Relaxed structures from a DFT study of CH3C(CH)N adsorbed on Mo(321)

They can include metastable forms and reference structures, such as a clean host or a free molecule. Learned potentials proposed many of the starting structures, and made any amorphous part.

A slab (C3H4Mo66N), relaxed in rev-vdW-DF2 with the first 30 atoms held:
74
Lattice="9.9571 0 0 -1.9914 11.1768 0 0 0 25" pbc="T T F"
Mo 0 0 6
Mo 7.966 1.863 6
Mo 5.974 3.726 6
Mo 3.983 5.588 6
Mo 1.991 7.451 6
Mo 0 9.314 6
Mo 2.987 0.532 6.841
Mo 0.996 2.395 6.841
Mo 8.961 4.258 6.841
Mo 6.97 6.121 6.841
Mo 4.978 7.983 6.841
Mo 2.987 9.846 6.841
Mo 5.974 1.065 7.683
Mo 3.983 2.927 7.683
Mo 1.991 4.79 7.683
Mo 0 6.653 7.683
Mo 7.966 8.516 7.683
Mo 5.974 10.379 7.683
Mo 8.961 1.597 8.525
Mo 6.97 3.46 8.525
Mo 4.978 5.322 8.525
Mo 2.987 7.185 8.525
Mo 0.996 9.048 8.525
Mo -0.996 10.911 8.525
Mo 3.983 0.266 9.366
Mo 1.991 2.129 9.366
Mo 0 3.992 9.366
Mo 7.966 5.854 9.366
Mo 5.974 7.717 9.366
Mo 3.983 9.58 9.366
Mo 6.995 0.791 10.208
Mo 4.988 2.657 10.212
Mo 2.994 4.514 10.185
Mo 1.013 6.386 10.223
Mo -0.973 8.248 10.212
Mo 6.989 10.108 10.214
Mo 0.043 1.314 11.075
Mo 8.002 3.178 11.073
Mo 6.01 5.029 11.079
Mo 4.016 6.885 11.075
Mo 2.032 8.752 11.069
Mo 0.042 10.62 11.075
Mo 3.016 1.846 11.913
Mo 1.023 3.721 11.875
Mo -0.948 5.57 11.889
Mo 7.006 7.415 11.915
Mo 5.02 9.299 11.901
Mo 3.025 11.136 11.898
Mo 6.005 2.307 12.739
Mo 8.003 0.518 12.777
Mo 3.984 4.252 12.756
Mo 2.006 6.096 12.76
Mo 0.019 7.974 12.782
Mo 8 9.827 12.758
Mo 0.994 1.111 13.49
Mo 8.931 2.97 13.492
Mo 2.969 8.521 13.489
Mo 0.976 10.404 13.486
Mo 6.89 4.763 13.551
Mo 4.962 6.733 13.556
Mo -0.034 5.285 14.212
Mo 7.952 7.166 14.213
Mo 5.974 9.042 14.225
Mo 3.963 10.871 14.235
Mo 4.015 1.594 14.251
Mo 1.968 3.441 14.302
N 4.99 4.858 14.523
C 3.67 3.235 15.733
C 4.557 4.324 15.715
H 3.381 2.912 16.751
H 5.715 5.816 16.763
C 5.053 4.968 16.984
H 5.604 4.232 17.59
H 4.203 5.322 17.587

A slab (C3H4Mo66N), relaxed in rev-vdW-DF2 with the first 30 atoms held:
74
Lattice="9.9571 0 0 -1.9914 11.1768 0 0 0 25" pbc="T T F"
Mo 0 0 6
Mo 7.966 1.863 6
Mo 5.974 3.726 6
Mo 3.983 5.588 6
Mo 1.991 7.451 6
Mo 0 9.314 6
Mo 2.987 0.532 6.841
Mo 0.996 2.395 6.841
Mo 8.961 4.258 6.841
Mo 6.97 6.121 6.841
Mo 4.978 7.983 6.841
Mo 2.987 9.846 6.841
Mo 5.974 1.065 7.683
Mo 3.983 2.927 7.683
Mo 1.991 4.79 7.683
Mo 0 6.653 7.683
Mo 7.966 8.516 7.683
Mo 5.974 10.379 7.683
Mo 8.961 1.597 8.525
Mo 6.97 3.46 8.525
Mo 4.978 5.322 8.525
Mo 2.987 7.185 8.525
Mo 0.996 9.048 8.525
Mo -0.996 10.911 8.525
Mo 3.983 0.266 9.366
Mo 1.991 2.129 9.366
Mo 0 3.992 9.366
Mo 7.966 5.854 9.366
Mo 5.974 7.717 9.366
Mo 3.983 9.58 9.366
Mo 6.99 0.797 10.216
Mo 5 2.654 10.217
Mo 3.011 4.519 10.21
Mo 1.004 6.385 10.229
Mo -0.991 8.247 10.191
Mo 6.985 10.111 10.213
Mo 0.033 1.307 11.065
Mo 8.006 3.167 11.071
Mo 6.015 5.032 11.072
Mo 4.021 6.91 11.074
Mo 2.025 8.748 11.078
Mo 0.028 10.615 11.071
Mo 3.024 1.85 11.902
Mo 1.034 3.694 11.898
Mo -0.984 5.594 11.917
Mo 6.989 7.457 11.869
Mo 5.03 9.319 11.889
Mo 3.02 11.139 11.911
Mo 7.988 0.532 12.779
Mo 5.994 2.372 12.766
Mo 4.023 4.244 12.777
Mo 2.072 6.057 12.752
Mo -0.016 7.971 12.793
Mo 7.99 9.808 12.778
Mo 0.954 1.095 13.49
Mo 8.931 2.934 13.494
Mo 6.995 4.811 13.477
Mo 5.002 6.699 13.473
Mo 0.932 10.488 13.487
Mo 2.886 8.506 13.554
Mo 3.964 1.59 14.225
Mo 1.956 3.426 14.242
Mo 5.927 9.017 14.231
Mo 3.928 10.845 14.214
Mo 0.092 5.334 14.251
Mo 7.89 7.228 14.347
N 1.258 7.402 14.39
C 0.81 7.059 15.673
C -0.582 6.877 15.822
H 2.771 6.574 16.416
H -0.927 6.604 16.833
C 1.826 7.012 16.777
H 2.046 8.04 17.113
H 1.457 6.436 17.635

A slab (C3H4Mo66N), relaxed in rev-vdW-DF2 with the first 30 atoms held:
74
Lattice="9.9571 0 0 -1.9914 11.1768 0 0 0 25" pbc="T T F"
Mo 0 0 6
Mo 7.966 1.863 6
Mo 5.974 3.726 6
Mo 3.983 5.588 6
Mo 1.991 7.451 6
Mo 0 9.314 6
Mo 2.987 0.532 6.841
Mo 0.996 2.395 6.841
Mo 8.961 4.258 6.841
Mo 6.97 6.121 6.841
Mo 4.978 7.983 6.841
Mo 2.987 9.846 6.841
Mo 5.974 1.065 7.683
Mo 3.983 2.927 7.683
Mo 1.991 4.79 7.683
Mo 0 6.653 7.683
Mo 7.966 8.516 7.683
Mo 5.974 10.379 7.683
Mo 8.961 1.597 8.525
Mo 6.97 3.46 8.525
Mo 4.978 5.322 8.525
Mo 2.987 7.185 8.525
Mo 0.996 9.048 8.525
Mo -0.996 10.911 8.525
Mo 3.983 0.266 9.366
Mo 1.991 2.129 9.366
Mo 0 3.992 9.366
Mo 7.966 5.854 9.366
Mo 5.974 7.717 9.366
Mo 3.983 9.58 9.366
Mo 6.99 0.792 10.214
Mo 4.998 2.649 10.212
Mo 3.006 4.522 10.204
Mo 1.008 6.383 10.21
Mo -0.983 8.24 10.189
Mo 6.991 10.101 10.221
Mo 0.041 1.306 11.066
Mo 8.005 3.169 11.068
Mo 6.022 5.025 11.062
Mo 4.022 6.905 11.082
Mo 2.026 8.75 11.076
Mo 0.033 10.619 11.081
Mo 3.03 1.858 11.888
Mo 1.032 3.691 11.905
Mo -0.938 5.572 11.904
Mo 7.017 7.424 11.906
Mo 5.02 9.296 11.899
Mo 3.021 11.127 11.922
Mo 7.992 0.53 12.781
Mo 6.006 2.369 12.763
Mo 4.038 4.235 12.762
Mo 2.04 6.062 12.784
Mo 0.016 7.983 12.766
Mo 7.965 9.84 12.758
Mo 0.965 1.092 13.504
Mo 8.923 2.966 13.487
Mo 6.981 4.787 13.502
Mo 5.021 6.647 13.465
Mo 2.915 8.448 13.614
Mo 0.941 10.522 13.569
Mo 3.972 1.609 14.234
Mo 1.978 3.383 14.219
Mo 7.942 7.13 14.217
Mo 5.923 9.041 14.207
Mo 3.984 10.879 14.219
Mo 0.049 5.355 14.26
N 0.956 8.707 14.5
C 2.054 6.649 14.944
C 1.595 7.917 15.429
H 2.691 6.113 15.664
C 1.751 8.405 16.841
H 1.843 9.5 16.864
H 2.626 7.951 17.325
H 0.854 8.132 17.424

A slab (C3H4Mo66N), relaxed in rev-vdW-DF2 with the first 30 atoms held:
74
Lattice="9.9571 0 0 -1.9914 11.1768 0 0 0 25" pbc="T T F"
Mo 0 0 6
Mo 7.966 1.863 6
Mo 5.974 3.726 6
Mo 3.983 5.588 6
Mo 1.991 7.451 6
Mo 0 9.314 6
Mo 2.987 0.532 6.841
Mo 0.996 2.395 6.841
Mo 8.961 4.258 6.841
Mo 6.97 6.121 6.841
Mo 4.978 7.983 6.841
Mo 2.987 9.846 6.841
Mo 5.974 1.065 7.683
Mo 3.983 2.927 7.683
Mo 1.991 4.79 7.683
Mo 0 6.653 7.683
Mo 7.966 8.516 7.683
Mo 5.974 10.379 7.683
Mo 8.961 1.597 8.525
Mo 6.97 3.46 8.525
Mo 4.978 5.322 8.525
Mo 2.987 7.185 8.525
Mo 0.996 9.048 8.525
Mo -0.996 10.911 8.525
Mo 3.983 0.266 9.366
Mo 1.991 2.129 9.366
Mo 0 3.992 9.366
Mo 7.966 5.854 9.366
Mo 5.974 7.717 9.366
Mo 3.983 9.58 9.366
Mo 6.989 0.794 10.214
Mo 5.003 2.654 10.208
Mo 2.998 4.52 10.212
Mo 1.003 6.376 10.186
Mo -0.979 8.247 10.223
Mo 6.993 10.11 10.212
Mo 0.042 1.305 11.074
Mo 8.009 3.176 11.076
Mo 6.011 5.042 11.076
Mo 4.019 6.891 11.081
Mo 2.024 8.748 11.073
Mo 0.041 10.614 11.068
Mo 3.025 1.821 11.897
Mo 1.026 3.705 11.911
Mo -0.968 5.582 11.878
Mo 7.017 7.432 11.889
Mo 5.015 9.277 11.915
Mo 3.029 11.164 11.9
Mo 4.012 4.171 12.741
Mo 7.999 0.512 12.757
Mo 6.013 2.382 12.776
Mo 1.992 6.113 12.755
Mo 0.014 7.961 12.759
Mo 7.985 9.836 12.783
Mo 0.975 1.085 13.485
Mo 8.961 2.974 13.489
Mo 6.94 4.833 13.494
Mo 0.977 10.385 13.489
Mo 4.892 6.624 13.558
Mo 2.971 8.598 13.552
Mo 3.962 1.557 14.234
Mo 7.93 7.147 14.212
Mo 5.961 9.027 14.212
Mo 3.982 10.908 14.224
Mo 2.02 3.454 14.251
Mo -0.018 5.305 14.3
N 2.992 6.73 14.523
C 1.703 5.077 15.74
C 2.501 6.227 15.714
H 1.388 4.774 16.755
C 2.837 7.018 16.948
H 2.379 8.019 16.879
H 3.926 7.172 17.011
H 2.482 6.522 17.86

A slab (C3H4Mo66N), relaxed in rev-vdW-DF2 with the first 30 atoms held:
74
Lattice="9.9571 0 0 -1.9914 11.1768 0 0 0 25" pbc="T T F"
Mo 0 0 6
Mo 7.966 1.863 6
Mo 5.974 3.726 6
Mo 3.983 5.588 6
Mo 1.991 7.451 6
Mo 0 9.314 6
Mo 2.987 0.532 6.841
Mo 0.996 2.395 6.841
Mo 8.961 4.258 6.841
Mo 6.97 6.121 6.841
Mo 4.978 7.983 6.841
Mo 2.987 9.846 6.841
Mo 5.974 1.065 7.683
Mo 3.983 2.927 7.683
Mo 1.991 4.79 7.683
Mo 0 6.653 7.683
Mo 7.966 8.516 7.683
Mo 5.974 10.379 7.683
Mo 8.961 1.597 8.525
Mo 6.97 3.46 8.525
Mo 4.978 5.322 8.525
Mo 2.987 7.185 8.525
Mo 0.996 9.048 8.525
Mo -0.996 10.911 8.525
Mo 3.983 0.266 9.366
Mo 1.991 2.129 9.366
Mo 0 3.992 9.366
Mo 7.966 5.854 9.366
Mo 5.974 7.717 9.366
Mo 3.983 9.58 9.366
Mo 6.993 0.794 10.233
Mo 4.997 2.65 10.217
Mo 3.014 4.517 10.213
Mo 1.019 6.368 10.222
Mo -0.974 8.241 10.204
Mo 6.989 10.112 10.214
Mo 7.991 3.171 11.046
Mo 0.031 1.311 11.082
Mo 6.019 5.026 11.074
Mo 4.021 6.894 11.065
Mo 2.031 8.752 11.065
Mo 0.036 10.633 11.07
Mo 3.042 1.845 11.895
Mo 1.04 3.687 11.912
Mo -0.969 5.565 11.912
Mo 7.013 7.433 11.892
Mo 5.012 9.282 11.896
Mo 3.026 11.147 11.908
Mo 0.041 7.993 12.749
Mo 7.975 0.519 12.768
Mo 6.011 2.384 12.768
Mo 4.05 4.244 12.771
Mo 2.018 6.083 12.785
Mo 7.984 9.826 12.761
Mo 6.975 4.809 13.484
Mo 4.952 6.686 13.482
Mo 2.95 8.511 13.485
Mo 0.974 10.395 13.488
Mo 0.978 1.002 13.596
Mo 8.977 2.966 13.556
Mo 3.946 1.602 14.218
Mo 1.966 3.377 14.229
Mo 7.973 7.199 14.238
Mo 5.931 9.002 14.209
Mo 3.97 10.853 14.21
Mo -0.073 5.508 14.295
C 9.558 1.412 15.2
N 0.194 3.705 15.268
H 8.953 0.603 15.634
C 9.407 2.672 15.83
H 8.055 3.953 16.91
C 8.519 2.961 17.006
H 7.732 2.202 17.103
H 9.121 2.961 17.931
